Relaxed structures: ScOBr on MoTe2

In the stack, the two sheets are strained by up to about 3% to share a cell.

The stack (Br12Mo8O12Sc12Te16), relaxed in r2SCAN+rVV10:
60
Lattice="7.0931 0 0 3.5466 12.0612 0 0 0 27.1298" pbc="T T F"
Te 3.547 2.013 6.991
Te 7.093 2.013 6.991
Te 1.773 5.026 6.987
Te 5.319 5.026 6.987
Te 3.547 8.044 6.986
Te 7.093 8.044 6.986
Te 5.319 11.06 6.99
Te 8.866 11.06 6.99
Mo 1.774 3.009 8.799
Mo 5.32 3.009 8.799
Mo 3.545 6.027 8.789
Mo 7.092 6.027 8.789
Mo 5.321 9.039 8.793
Mo 8.868 9.038 8.793
Mo 3.545 12.056 8.798
Mo 7.092 12.056 8.798
Te 3.547 2.014 10.612
Te 7.094 2.014 10.612
Te 1.77 5.035 10.594
Te 5.317 5.035 10.594
Te 3.55 8.042 10.6
Te 7.096 8.042 10.6
Te 5.317 11.052 10.601
Te 8.864 11.052 10.601
Br 2.085 0.177 14.33
Br 5.632 0.177 14.33
Br 2.087 4.182 14.334
Br 5.633 4.182 14.334
Br 5.625 8.212 14.324
Br 9.171 8.212 14.324
Sc 0.31 0.171 16.312
Sc 3.857 0.171 16.312
Sc 3.856 4.19 16.314
Sc 7.403 4.19 16.314
Sc 3.857 8.211 16.31
Sc 7.404 8.211 16.31
O 3.858 2.18 16.937
O 7.404 2.18 16.937
O 3.857 6.201 16.935
O 7.403 6.201 16.935
O 3.856 10.221 16.934
O 7.403 10.221 16.934
O 2.084 0.17 17.513
O 5.63 0.17 17.513
O 2.084 4.191 17.514
O 5.63 4.191 17.514
O 5.63 8.21 17.511
O 9.177 8.21 17.511
Sc 2.084 2.18 18.137
Sc 5.631 2.18 18.137
Sc 2.084 6.201 18.136
Sc 5.63 6.201 18.136
Sc 5.629 10.221 18.136
Sc 9.176 10.221 18.136
Br 3.857 2.18 20.118
Br 7.404 2.18 20.118
Br 3.857 6.201 20.118
Br 7.403 6.201 20.118
Br 3.856 10.222 20.117
Br 7.403 10.222 20.117
